Relaxed surfaces of Zr2CO (R-3m)

Miller indices refer to the conventional cell with roughly a = 3.3 Å, c = 16.1 Å. A slab's termination, or an adsorbate's site, needn't be the most stable one. Unless it was free, the lattice is the bulk crystal's, which may come from another functional.

A (10-14) slab with H added as an adsorbate (C8HO8Zr16), relaxed in RPBE with the first 16 atoms held:
33
Lattice="6.612 0 0 0 6.6878 0 0 0 22.1908" pbc="T T F"
C 1.653 5.003 6.248
C 4.959 5.003 6.248
O 1.653 1.719 6.311
O 4.959 1.719 6.311
Zr 0 3.486 6.445
Zr 3.306 3.486 6.445
Zr 0 6.597 6.449
Zr 3.306 6.597 6.449
O 0 3.319 8.6
O 3.306 3.319 8.6
Zr 1.653 5.094 8.64
Zr 4.959 5.094 8.64
Zr 1.653 1.549 8.733
Zr 4.959 1.549 8.733
C 0 6.682 8.679
C 3.306 6.682 8.679
Zr 0.01 0.077 10.965
Zr 3.296 0.077 10.965
C 1.653 1.642 11.023
C 4.959 1.647 11.014
Zr 0.017 3.234 11.05
Zr 3.289 3.234 11.05
O 1.653 5.007 11.108
O 4.959 4.996 11.131
Zr 4.959 1.688 13.22
Zr 1.653 1.687 13.258
Zr 4.959 4.81 13.284
O 3.348 6.586 13.276
O 6.57 6.586 13.276
C 3.307 3.291 13.422
C 6.611 3.291 13.422
Zr 1.653 4.836 13.506
H 1.653 5.439 15.34
